Relaxed crystal structures

SiO2 (Fd-3m), relaxed in r2SCAN:
{"group": "Fd-3m", "origin": 2, "cell": {"a": 7.401}, "sites": [["Si", "8a", 0.125, 0.125, 0.125], ["O", "16c", 0, 0, 0]]}

Si2ON2 (Cc), relaxed in r2SCAN:
{"group": "Cc", "cell": {"a": 9.317, "b": 5.136, "c": 5.547, "beta": 122.22}, "sites": [["Si", "4a", 0, 0.0708, 0], ["Si", "4a", 0.3279, 0.0844, 0.009], ["N", "4a", 0.1202, 0.0148, 0.3607], ["N", "4a", 0.4167, 0.1221, 0.3754], ["O", "4a", 0.8389, 0.1293, 0.3879]]}

Si2ON2 (C2/c), relaxed in r2SCAN:
{"group": "C2/c", "cell": {"a": 7.876, "b": 4.793, "c": 5.016, "beta": 122.14}, "sites": [["Si", "8f", 0.105, 0.7259, 0.0634], ["O", "4e", 0, 0.0816, 0.75], ["N", "8f", 0.1542, 0.609, 0.7524]]}
